Relaxed crystal structures

Cd4ZnS5 (R3m), relaxed in r2SCAN:
{"group": "R3m", "cell": {"a": 4.078, "c": 50.371}, "sites": [["Cd", "3a", 0, 0, 0], ["Cd", "3a", 0, 0, 0.1963], ["Cd", "3a", 0, 0, 0.4019], ["Cd", "3a", 0, 0, 0.5981], ["Zn", "3a", 0, 0, 0.7988], ["S", "3a", 0, 0, 0.0503], ["S", "3a", 0, 0, 0.2465], ["S", "3a", 0, 0, 0.4524], ["S", "3a", 0, 0, 0.6484], ["S", "3a", 0, 0, 0.8449]]}

CdZnS2 (P-4m2), relaxed in r2SCAN:
{"group": "P-4m2", "cell": {"a": 3.955, "c": 5.705}, "sites": [["Cd", "1a", 0, 0, 0], ["Zn", "1c", 0.5, 0.5, 0.5], ["S", "2g", 0, 0.5, 0.276]]}
